Relaxed surfaces of BReRu (Cmmm)

Miller indices refer to the conventional cell with roughly a = 7.5 Å, b = 7.2 Å, c = 2.9 Å. A slab's termination, or an adsorbate's site, needn't be the most stable one. Unless it was free, the lattice is the bulk crystal's, which may come from another functional.

A (110) slab (12 B, 12 Re and 12 Ru atoms), relaxed in r2SCAN with the first 14 atoms held:
36
Lattice="5.7984 0 0 2.8992 5.0495 0 0 0 29.6604" pbc="T T F"
B 2.899 4.884 12.307
B 5.798 4.884 12.307
Re 4.349 3.784 13.372
Re 7.248 3.784 13.372
Ru 2.899 1.272 13.792
Ru 5.798 1.272 13.792
B 1.45 2.277 14.83
B 4.349 2.277 14.83
Ru 2.899 3.282 15.869
Ru 5.798 3.282 15.869
Re 1.45 0.77 16.289
Re 4.349 0.77 16.289
B 2.899 4.719 17.354
B 5.798 4.719 17.354
B 2.899 3.882 7.548
Re 4.536 3.261 8.603
Re 7.06 3.261 8.603
Ru 5.798 0.615 8.725
Ru 2.899 0.587 8.763
B 1.47 1.604 9.91
B 4.328 1.604 9.91
Re 4.348 4.61 10.744
Re 7.249 4.61 10.744
Ru 2.899 2.421 11.295
Ru 5.798 2.405 11.291
Ru 2.899 2.133 18.365
Ru 5.798 2.15 18.369
Re 4.35 4.994 18.916
Re 7.247 4.994 18.916
B 4.328 2.95 19.75
B 7.269 2.95 19.75
Ru 5.798 3.94 20.935
Ru 2.899 3.967 20.897
Re 1.262 1.293 21.057
Re 4.536 1.293 21.057
B 2.899 0.673 22.112

A (110) slab (6 B, 6 Re and 6 Ru atoms), relaxed in r2SCAN with the first 6 atoms held:
18
Lattice="2.8992 0 0 0 5.0495 0 0 0 28.5953" pbc="T T F"
B 0 0.165 12.307
Re 1.45 1.265 13.372
Ru 0 3.777 13.792
B 1.45 2.772 14.83
Ru 0 1.767 15.869
Re 1.45 4.279 16.289
B 0 0.805 7.478
Re 1.45 1.778 8.533
Ru 0 4.272 8.744
B 1.45 3.438 9.999
Re 1.45 0.466 10.713
Ru 0 2.687 11.34
B 0 0.396 17.382
Ru 0 2.904 18.405
Re 1.45 0.053 18.919
B 1.45 2.082 19.793
Ru 0 1.013 20.924
Re 1.45 3.76 21.009

A (201) slab (20 B, 20 Re and 20 Ru atoms), relaxed in r2SCAN with the first 14 atoms held:
60
Lattice="5.8226 0 0 -2.6492 11.2045 0 0 0 25.8449" pbc="T T F"
B 1.348 1.019 11.79
B 2.935 6.621 11.79
Re 4.098 3.099 12.746
Re -0.138 8.701 12.746
Ru 2.941 0.412 12.922
Ru 1.198 2.718 12.922
B -0.048 4.366 12.922
Ru -1.295 6.014 12.922
Ru 2.785 8.32 12.922
B 1.538 9.968 12.922
Re 0.041 0.031 13.099
Re 1.628 5.633 13.099
B 2.791 2.111 14.055
B -1.444 7.713 14.055
B -1.221 7.452 7.986
B 2.395 1.951 8.156
B 1.658 10.314 8.317
Ru 4.352 1.177 8.499
Re 3.574 3.786 8.453
Ru -0.155 5.689 8.474
Re 2.849 6.338 8.525
Re 0.529 8.522 8.605
Re -0.59 11.064 8.736
Ru 0.648 2.895 8.769
Ru 3.412 9 8.779
B 1.656 4.618 9.138
B 3.127 11.031 9.18
B 4.478 3.315 10.243
Re -1.278 7.018 10.391
Re 2.803 1.858 10.472
Ru 1.377 6.941 10.509
B 0.089 8.736 10.594
Re 1.244 10.614 10.567
Ru -0.331 1.585 10.797
Re 0.194 4.707 10.883
Ru 2.995 4.782 10.888
Ru -1.547 10.194 11.032
Ru -1.199 9.742 14.812
Ru 2.731 3.95 14.957
Re -0.291 4.025 14.962
Ru 0.235 7.147 15.048
Ru 4.349 1.791 15.336
Re 1.833 9.323 15.278
B 2.987 11.2 15.251
Re 2.923 6.874 15.373
Re 1.181 1.714 15.454
B 1.248 5.417 15.602
B 4.07 4.114 16.706
B -0.05 8.905 16.665
Ru -0.744 5.837 17.076
Re 3.667 8.873 17.109
Ru -0.335 10.936 17.066
Re 5.197 0.21 17.24
Re 2.877 2.394 17.32
Ru 1.374 7.555 17.346
Ru 0.058 3.043 17.371
Re 2.152 4.947 17.392
B 1.419 9.622 17.528
B 3.331 6.781 17.689
B 1.125 1.28 17.859

A (111) slab (10 B, 10 Re and 10 Ru atoms), relaxed in r2SCAN with the first 10 atoms held:
30
Lattice="5.0495 0 0 0.165 5.8203 0 0 0 26.3632" pbc="T T F"
Ru 3.612 5.62 11.548
Re 3.949 2.687 11.561
B 2.442 1.422 12.288
B 5.049 4.332 12.288
Re 0.935 0.158 13.014
Ru 1.437 3.045 13.027
Ru 3.447 1.244 14.062
Re 3.949 4.131 14.075
B 2.442 2.867 14.802
B 5.049 5.777 14.802
B 2.753 2.857 7.95
B 4.831 5.743 7.971
Re 1.152 1.415 8.142
Ru 1.262 4.305 8.197
Ru 3.788 4.299 9.045
Re 3.678 1.387 9.155
B 0.294 2.892 9.431
B 2.231 5.77 9.387
Ru 1.119 1.428 10.75
Re 1.536 4.266 10.807
Ru 0.947 3.995 15.768
Re 1.373 1.167 15.916
Ru 3.598 3.048 16.438
Re 3.836 5.603 16.553
Ru 1.185 5.244 18.038
Re 0.251 2.148 18.056
Re 2.679 1.535 18.334
B 4.373 0.285 18.706
Ru 3.647 4.137 18.759
B 1.739 3.428 18.942

A (100) slab (8 B, 8 Re and 8 Ru atoms), relaxed in r2SCAN with the first 8 atoms held:
24
Lattice="2.8992 0 0 0 7.0234 0 0 0 29.0336" pbc="T T F"
Re 1.45 0 12.42
Re 1.45 3.512 12.985
B 1.45 0 14.517
Ru 0 1.445 14.517
B 0 3.512 14.517
Ru 0 5.578 14.517
Re 1.45 3.512 16.048
Re 1.45 0 16.614
B 1.45 5.861 7.762
Ru 0 4.801 8.612
Re 1.45 2.503 8.672
Re 1.45 0.186 9.369
B 1.45 3.659 10.386
B 0 0.015 10.852
Ru 0 2.148 11.184
Ru 0 4.938 11.367
Ru 0 1.953 17.652
Ru 0 5.038 17.828
B 1.45 3.517 18.576
B 0 7.016 18.609
Re 1.45 1.279 19.809
Ru 0 3.415 20.097
Re 1.45 5.854 20.064
B 0 5.032 21.319
